Relaxed surfaces of KHg2SCl3O3 (Cmc21)

Miller indices refer to the conventional cell with roughly a = 6.2 Å, b = 22.4 Å, c = 7.0 Å. A slab's termination, or an adsorbate's site, needn't be the most stable one. Unless it was free, the lattice is the bulk crystal's, which may come from another functional.

A (100) slab (24 Cl, 16 Hg, 8 K, 24 O and 8 S atoms), relaxed in r2SCAN+rVV10:
80
Lattice="6.7383 0 0 0 21.63 0 0 0 26.7984" pbc="T T F"
O 5.642 3.904 7.978
O 2.273 17.726 7.978
Cl 2.849 9.922 8.653
Cl 6.219 11.709 8.653
Cl 3.652 1.149 8.932
Cl 0.283 20.481 8.932
Hg 0.112 1.231 9.059
S 6.451 3.575 9.141
Hg 0.888 8.801 9.109
Hg 4.257 12.829 9.109
S 3.082 18.055 9.141
Hg 3.482 20.399 9.059
O 0.989 4.277 9.218
O 4.359 17.353 9.218
K 3.472 4.924 9.293
K 0.103 16.706 9.293
Cl 5.696 7.584 9.394
Cl 2.327 14.046 9.394
O 5.678 3.75 10.404
O 2.309 17.88 10.404
O 2.249 6.967 10.678
O 5.619 14.663 10.678
Cl 0.648 9.857 11.849
Cl 4.017 11.773 11.849
O 4.196 6.193 11.916
S 3.071 7.124 11.897
Hg 3.777 9.394 11.86
Hg 0.408 12.237 11.86
S 6.44 14.507 11.897
O 0.826 15.437 11.916
Cl 6.275 0.748 12.001
Hg 4.362 2.094 11.974
K 0.05 5.658 11.986
K 3.419 15.972 11.986
Hg 0.993 19.536 11.974
Cl 2.906 20.882 12.001
Cl 2.363 3.248 12.185
Cl 5.733 18.382 12.185
O 2.242 7.006 13.113
O 5.611 14.624 13.113
O 5.611 3.809 13.685
O 2.242 17.821 13.685
Cl 5.733 7.567 14.614
Cl 2.363 14.063 14.614
K 3.419 5.157 14.812
Hg 0.993 8.721 14.824
Cl 2.906 10.067 14.797
Cl 6.275 11.563 14.797
Hg 4.362 12.909 14.824
K 0.05 16.473 14.812
Cl 4.017 0.958 14.949
Hg 0.408 1.421 14.938
S 6.44 3.691 14.901
O 0.826 4.622 14.882
O 4.196 17.008 14.882
S 3.071 17.939 14.901
Hg 3.777 20.209 14.938
Cl 0.648 20.672 14.949
O 5.619 3.848 16.12
O 2.249 17.782 16.12
O 2.309 7.065 16.395
O 5.678 14.565 16.395
Cl 2.327 3.231 17.404
Cl 5.696 18.399 17.404
K 0.103 5.891 17.506
K 3.472 15.739 17.506
O 4.359 6.538 17.58
O 0.989 15.092 17.58
Hg 4.257 2.014 17.69
S 3.082 7.24 17.657
Hg 3.482 9.584 17.74
Hg 0.112 12.046 17.74
S 6.451 14.39 17.657
Hg 0.888 19.616 17.69
Cl 0.283 9.666 17.867
Cl 3.652 11.964 17.867
Cl 6.219 0.893 18.146
Cl 2.849 20.737 18.146
O 2.273 6.911 18.82
O 5.642 14.719 18.82

A (110) slab (12 Cl, 8 Hg, 4 K, 12 O and 4 S atoms), relaxed in r2SCAN+rVV10 with the first 14 atoms held:
40
Lattice="6.7383 0 0 0 11.2078 0 0 0 26.4801" pbc="T T F"
S 6.452 3.488 11.35
O 0.911 4.276 11.565
K 3.414 4.969 11.753
Cl 5.726 7.246 12.372
O 5.639 3.379 12.572
Hg 0.978 8.348 12.672
Cl 2.874 9.641 13.024
Cl 6.244 0.023 13.456
Hg 4.347 1.316 13.808
O 2.27 6.285 13.908
Cl 2.357 2.419 14.108
K 0.045 4.696 14.727
O 4.28 5.388 14.915
S 3.083 6.176 15.13
Cl 6.154 1.686 7.591
Hg 4.292 2.839 8.251
O 2.248 7.724 8.296
Cl 2.335 3.96 8.659
K 0.115 6.319 9.341
O 4.359 6.956 9.289
S 3.102 7.669 9.47
Cl 0.428 10.188 10.039
Hg 3.565 9.929 10.062
O 5.634 4.037 10.24
Cl 3.714 1.064 10.631
Hg 0.222 1.255 10.689
O 2.362 7.172 10.66
O 5.731 2.492 15.82
Hg 3.592 8.409 15.791
Cl 0.345 8.6 15.849
O 2.265 5.627 16.24
Cl 3.797 10.684 16.441
Hg 0.196 10.943 16.418
S 6.471 1.995 17.01
K 3.484 3.345 17.139
O 0.99 2.708 17.191
Cl 5.704 5.704 17.821
O 5.617 1.94 18.184
Hg 0.923 6.825 18.229
Cl 2.785 7.978 18.89

A (130) slab (18 Cl, 12 Hg, 6 K, 18 O and 6 S atoms), relaxed in r2SCAN+rVV10 with the first 38 atoms held:
60
Lattice="6.7383 0 0 0 13.958 0 0 0 32.7498" pbc="T T F"
Cl 6.244 2.498 12.338
O 0.911 7.153 12.339
O 2.27 10.227 12.61
K 3.414 7.708 12.793
O 5.639 5.924 12.895
Hg 4.347 3.536 13.185
Hg 3.629 12.949 13.272
Cl 0.429 13.131 13.421
Cl 2.357 4.421 13.907
Cl 5.726 9.537 14.285
Cl 3.798 0.827 14.771
Hg 0.259 1.009 14.919
Hg 0.978 10.422 15.007
O 2.27 8.034 15.297
K 0.045 6.25 15.399
O 5.639 3.731 15.582
O 4.28 6.805 15.852
Cl 2.874 11.46 15.854
S 6.452 2.801 16.381
S 3.083 7.439 16.369
O 0.911 3.434 16.897
Cl 6.244 12.737 16.896
O 2.27 6.508 17.168
K 3.414 3.99 17.351
O 5.639 2.205 17.453
Hg 4.347 13.775 17.743
Hg 3.629 9.23 17.83
Cl 0.429 9.412 17.979
Cl 2.357 0.702 18.465
Cl 5.726 5.818 18.843
Cl 3.798 11.066 19.329
Hg 0.259 11.249 19.477
Hg 0.978 6.703 19.565
O 2.27 4.316 19.855
K 0.045 2.531 19.957
O 5.639 0.012 20.14
O 4.28 3.087 20.41
Cl 2.874 7.741 20.412
Cl 5.932 10.183 8.132
Hg 4.129 9.07 8.962
Cl 2.309 7.848 9.599
Cl 2.787 3.183 10.345
O 2.394 11.652 10.648
O 5.722 7.214 10.834
Hg 1.045 4.63 10.911
K 0.164 9.81 11.105
O 4.365 10.418 11.403
S 6.499 6.42 11.796
S 3.125 11.116 11.784
S 3.13 3.819 20.954
S 6.494 13.081 20.966
O 0.996 13.78 21.347
K 3.533 0.429 21.645
Hg 4.414 5.61 21.839
O 2.353 3.025 21.916
O 5.764 12.545 22.102
Cl 6.156 7.056 22.405
Cl 5.678 2.391 23.15
Hg 0.76 1.169 23.788
Cl 2.563 0.056 24.617

A (100) slab (36 Cl, 24 Hg, 12 K, 36 O and 12 S atoms), relaxed in r2SCAN+rVV10 with the first 40 atoms held:
120
Lattice="6.7383 0 0 0 21.63 0 0 0 32.6809" pbc="T T F"
O 5.639 3.83 13.663
O 2.27 17.8 13.663
Cl 3.798 1.067 14.87
Hg 0.259 1.303 14.87
S 6.452 3.614 14.87
O 0.911 4.432 14.87
K 3.414 5.149 14.87
Cl 5.726 7.509 14.87
Hg 0.978 8.652 14.87
Cl 2.874 9.991 14.87
Cl 6.244 11.639 14.87
Hg 4.347 12.979 14.87
Cl 2.357 14.121 14.87
K 0.045 16.481 14.87
O 4.28 17.198 14.87
S 3.083 18.016 14.87
Hg 3.629 20.327 14.87
Cl 0.429 20.563 14.87
O 5.639 3.83 16.077
O 2.27 17.8 16.077
O 2.27 6.985 16.604
O 5.639 14.646 16.604
Cl 6.244 0.824 17.811
Hg 4.347 2.163 17.811
Cl 2.357 3.306 17.811
K 0.045 5.666 17.811
O 4.28 6.383 17.811
S 3.083 7.201 17.811
Hg 3.629 9.512 17.811
Cl 0.429 9.748 17.811
Cl 3.798 11.883 17.811
Hg 0.259 12.118 17.811
S 6.452 14.429 17.811
O 0.911 15.247 17.811
K 3.414 15.964 17.811
Cl 5.726 18.324 17.811
Hg 0.978 19.467 17.811
Cl 2.874 20.806 17.811
O 2.27 6.985 19.018
O 5.639 14.646 19.018
O 5.592 3.921 7.93
O 2.223 17.709 7.93
Cl 2.821 9.92 8.756
Cl 6.19 11.71 8.756
Cl 3.675 1.112 8.851
Cl 0.306 20.518 8.851
Hg 0.114 1.265 8.989
Hg 3.483 20.365 8.989
S 6.436 3.607 9.074
O 0.967 4.326 9.109
O 4.336 17.304 9.109
S 3.067 18.023 9.074
Hg 0.862 8.781 9.168
Hg 4.231 12.849 9.168
K 3.452 4.932 9.28
K 0.083 16.698 9.28
Cl 5.668 7.565 9.413
Cl 2.298 14.065 9.413
O 5.692 3.784 10.355
O 2.323 17.846 10.355
O 2.262 6.954 10.732
O 5.631 14.676 10.732
Cl 6.235 0.742 11.925
Hg 4.353 2.121 11.923
Hg 3.706 9.429 11.931
Cl 0.544 9.812 11.937
Cl 3.913 11.818 11.937
Hg 0.337 12.201 11.931
Hg 0.984 19.509 11.923
Cl 2.866 20.888 11.925
Cl 2.372 3.312 12.033
K 0.051 5.64 11.981
O 4.222 6.255 12.004
S 3.063 7.137 11.96
S 6.433 14.493 11.96
O 0.853 15.375 12.004
K 3.42 15.99 11.981
Cl 5.741 18.318 12.033
O 2.218 6.992 13.164
O 5.587 14.638 13.164
O 5.587 3.823 19.517
O 2.218 17.808 19.517
Cl 5.741 7.503 20.648
Cl 2.372 14.127 20.648
Cl 3.913 1.003 20.744
S 6.433 3.678 20.721
O 0.853 4.56 20.677
K 3.42 5.175 20.7
K 0.051 16.456 20.7
O 4.222 17.07 20.677
S 3.063 17.952 20.721
Cl 0.544 20.627 20.744
Hg 0.337 1.386 20.75
Hg 0.984 8.694 20.758
Cl 2.866 10.073 20.756
Cl 6.235 11.557 20.756
Hg 4.353 12.937 20.758
Hg 3.706 20.244 20.75
O 5.631 3.861 21.949
O 2.262 17.769 21.949
O 2.323 7.031 22.326
O 5.692 14.599 22.326
Cl 2.298 3.25 23.268
Cl 5.668 18.38 23.268
K 0.083 5.883 23.401
K 3.452 15.747 23.401
Hg 4.231 2.034 23.512
Hg 0.862 19.596 23.512
O 4.336 6.489 23.572
S 3.067 7.208 23.607
S 6.436 14.422 23.607
O 0.967 15.141 23.572
Hg 3.483 9.55 23.692
Hg 0.114 12.08 23.692
Cl 0.306 9.703 23.83
Cl 3.675 11.927 23.83
Cl 6.19 0.895 23.925
Cl 2.821 20.735 23.925
O 2.223 6.894 24.751
O 5.592 14.736 24.751
